Relaxed structures from a DFT study of these cases, among others:
- the reaction Ni(CH3)* + F* + CH4(g) → Ni(CH3)2* + HF(g) at a top Ni atom (originally bonded to 5 F) on NiF2(110)
- the reaction Ni(CH3)2* → Ni vacancy + Ni(CH3)2(g) at a top Ni atom (originally bonded to 5 F) on NiF2(110)
- the reaction Ni* + 2 F* → Ni vacancy + NiF2(g) at a top Ni atom (originally bonded to 5 F) on NiF2(110)
- the reaction Ni* + 2 F* + 2 CH4(g) → Ni vacancy + Ni(CH3)2(g) + 2 HF(g) at a top Ni atom (originally bonded to 5 F) on NiF2(110)
- the vacancy left by removing a top Ni atom (originally bonded to 5 F) and 2 F on NiF2(110)
- the etch reaction NiF2(s) + 2 CH4(g) → Ni(CH3)2(g) + 2 HF(g) of bulk NiF2 (P42/mnm)
- the reaction Ni(CH3)* + F* + Al(CH3)3(g) → Ni(CH3)2* + AlF(CH3)2(g) at a top Ni atom (originally bonded to 5 F) on NiF2(110)
- the reaction Ni* + 2 F* + 2 Al(CH3)3(g) → Ni vacancy + Ni(CH3)2(g) + 2 AlF(CH3)2(g) at a top Ni atom (originally bonded to 5 F) on NiF2(110)

They can include metastable forms and reference structures, such as a clean host or a free molecule. Learned potentials proposed many of the starting structures, and made any amorphous part.

A slab (C2F70H6Ni36), relaxed in r2SCAN+rVV10 with the first 30 atoms held:
114
Lattice="11.2599 0 0 -3.6543 10.6504 0 0 0 30" pbc="T T F"
F 0.008 0.012 6.001
F 8.783 1.787 6
F 6.296 3.562 6.001
F 3.811 5.337 6.001
F 1.325 7.111 6
F -1.161 8.887 6.001
F 2.423 0.765 7.205
Ni 10.013 0.883 7.187
F 6.344 1 7.158
F -0.063 2.54 7.206
Ni 7.528 2.658 7.186
F 3.859 2.776 7.16
F 8.711 4.315 7.204
Ni 5.042 4.434 7.188
F 1.372 4.551 7.16
F 6.225 6.09 7.204
Ni 2.556 6.208 7.188
F -1.113 6.326 7.159
F 3.739 7.865 7.205
Ni 0.071 7.983 7.187
F 7.661 8.101 7.16
F 1.253 9.64 7.204
Ni -2.415 9.759 7.188
F 5.175 9.876 7.16
Ni 4.384 0.884 7.308
Ni 1.899 2.659 7.31
Ni -0.588 4.435 7.309
Ni 8.187 6.209 7.308
Ni 5.702 7.985 7.309
Ni 3.214 9.76 7.309
F 8.751 1.744 8.55
F 1.294 7.068 8.545
F -1.191 8.846 8.542
F 7.581 10.618 8.549
F 6.264 3.518 8.551
F 3.787 5.297 8.555
F 4.419 0.946 9.245
F -0.542 4.488 9.243
F 3.253 9.821 9.244
F 1.919 2.726 9.262
F 8.233 6.263 9.264
F 5.754 8.025 9.252
F 0.85 9.074 10.449
Ni 0.015 0.034 10.514
Ni 5.64 0.024 10.519
F 2.018 0.195 10.457
Ni 3.15 1.808 10.532
Ni 8.791 1.806 10.517
F -0.478 1.969 10.481
Ni 6.31 3.575 10.52
F 8.295 3.745 10.475
Ni 3.832 5.354 10.527
F 5.838 5.519 10.482
Ni 1.335 7.119 10.507
F 3.331 7.302 10.45
Ni -1.152 8.905 10.499
Ni 4.474 8.896 10.515
F 6.783 1.622 10.591
F 4.313 3.403 10.606
Ni 0.654 3.591 10.613
F 1.84 5.185 10.609
Ni -1.793 5.339 10.571
F -0.66 6.97 10.604
Ni 6.984 7.114 10.565
F 8.108 8.73 10.596
F 5.614 10.497 10.591
F 4.375 0.849 11.821
F -0.615 4.454 11.81
F 5.638 7.948 11.811
F 3.186 9.737 11.824
F 1.927 2.603 11.851
F 8.214 6.233 11.904
F 0.068 0.112 12.486
F 8.783 1.844 12.502
F 6.393 3.654 12.513
F 3.94 5.476 12.509
F 1.416 7.267 12.491
F -1.079 8.977 12.486
F 1.475 4.616 13.596
F 7.561 8.305 13.632
Ni 4.41 0.941 13.75
H -1.242 4.792 13.732
Ni 5.648 8.039 13.74
Ni 10.052 0.943 13.836
F 6.374 1.049 13.842
F -0.019 2.51 13.781
Ni 1.957 2.705 13.824
Ni 7.543 2.674 13.824
F 3.97 2.836 13.8
Ni 2.583 6.221 13.827
Ni 0.125 8.038 13.782
Ni -2.409 9.817 13.824
Ni 3.211 9.799 13.756
F 5.157 9.952 13.835
Ni 5.125 4.525 13.874
Ni 8.281 6.501 13.867
F 2.494 0.751 14.001
F 6.294 6.197 13.999
F 3.699 7.922 14.024
F 1.249 9.678 14.028
C -1.748 5.167 14.642
F -1.371 8.496 14.906
F 8.829 1.911 15.03
F 6.402 3.615 15.041
Ni 0.127 4.084 14.979
F 3.812 5.341 15.048
F 1.112 6.899 14.975
F 7.599 10.647 15.041
H 8.972 4.417 15.227
H -1.166 5.853 15.28
H 2.391 2.662 15.785
C 1.492 3.218 16.123
H 1.925 4.029 16.714
H 0.957 2.505 16.755
